Relaxed structures: P42/nmc HfO2(100) on P42/mnm TiO2(110)

3 cells of HfO2(100) on 3 of TiO2(110), with [011] along [1-10]; the film is strained by +3.9% and +0.5% in the plane and −1.7% along its normal. The learned potential PET-MAD placed the film on the substrate, for up to three pairs of terminations. DFT then relaxed up to 6 Å on each side of the interface, with the rest of the substrate held and the rest of the film rigid, and the same atoms of each slab alone.

The strained slab of P42/nmc HfO2(100) alone (33 Hf and 66 O atoms), relaxed in r2SCAN+rVV10:
99
Lattice="0 6.4877 0 -8.8722 0 0 0 0 32" pbc="T T F"
O -5.542 2.071 7.144
O -8.499 4.233 7.144
O -2.585 6.396 7.144
O -1.254 1.953 7.171
O -4.211 4.116 7.171
O -7.169 6.278 7.171
Hf -3.428 1.885 7.457
Hf -6.385 4.047 7.457
Hf -0.471 6.21 7.457
Hf -6.379 0.88 8.674
Hf -0.464 3.042 8.674
Hf -3.422 5.205 8.674
O -4.219 0.739 8.931
O -7.176 2.902 8.931
O -1.262 5.064 8.93
O -8.673 0.827 8.968
O -2.758 2.99 8.968
O -5.716 5.152 8.968
O -6.751 0.462 10.693
O -0.836 2.625 10.693
O -3.794 4.787 10.693
Hf -0.153 0.009 10.854
O -2.188 0.393 10.872
Hf -3.11 2.171 10.854
O -5.145 2.556 10.872
Hf -6.067 4.334 10.854
O -8.102 4.718 10.871
O -8.476 0.98 12.499
O -4.065 0.984 12.498
Hf -6.142 1.273 12.499
O -7.022 3.146 12.498
O -2.561 3.143 12.499
Hf -0.227 3.435 12.499
O -5.519 5.305 12.499
O -1.108 5.309 12.498
Hf -3.185 5.598 12.499
O -2.239 0.376 14.249
O -5.197 2.539 14.249
O -8.154 4.702 14.249
Hf -0.164 0.089 14.251
O -6.696 0.378 14.25
Hf -3.122 2.251 14.251
O -0.781 2.541 14.25
Hf -6.079 4.414 14.251
O -3.738 4.703 14.25
O -8.476 0.98 16.001
O -4.065 0.984 16.001
Hf -6.142 1.273 16.002
O -7.022 3.146 16.001
O -2.561 3.143 16.001
Hf -0.227 3.435 16.002
O -5.519 5.305 16.001
O -1.108 5.309 16.001
Hf -3.185 5.598 16.002
Hf -0.164 0.089 17.754
O -6.696 0.378 17.752
O -2.239 0.376 17.752
Hf -3.122 2.251 17.754
O -5.197 2.539 17.752
O -0.781 2.541 17.752
Hf -6.079 4.414 17.754
O -8.154 4.702 17.752
O -3.738 4.703 17.752
O -8.476 0.98 19.504
O -4.065 0.984 19.503
Hf -6.142 1.273 19.504
O -7.022 3.146 19.503
O -2.561 3.143 19.504
Hf -0.227 3.435 19.504
O -5.519 5.305 19.504
O -1.108 5.309 19.503
Hf -3.185 5.598 19.504
Hf -0.147 0.008 21.148
O -2.181 0.397 21.132
Hf -3.104 2.171 21.148
O -5.139 2.559 21.132
Hf -6.062 4.333 21.148
O -8.096 4.722 21.132
O -6.753 0.476 21.316
O -0.838 2.639 21.316
O -3.795 4.801 21.316
O -8.686 0.818 23.035
O -2.771 2.981 23.035
O -5.728 5.143 23.035
O -4.226 0.73 23.093
O -7.183 2.893 23.093
O -1.269 5.055 23.093
Hf -6.378 0.885 23.341
Hf -0.463 3.048 23.341
Hf -3.42 5.21 23.341
Hf -3.419 1.886 24.563
Hf -6.376 4.049 24.563
Hf -0.462 6.212 24.563
O -1.249 1.971 24.849
O -4.206 4.133 24.849
O -7.164 6.296 24.849
O -5.533 2.084 24.875
O -8.49 4.247 24.875
O -2.576 6.41 24.875
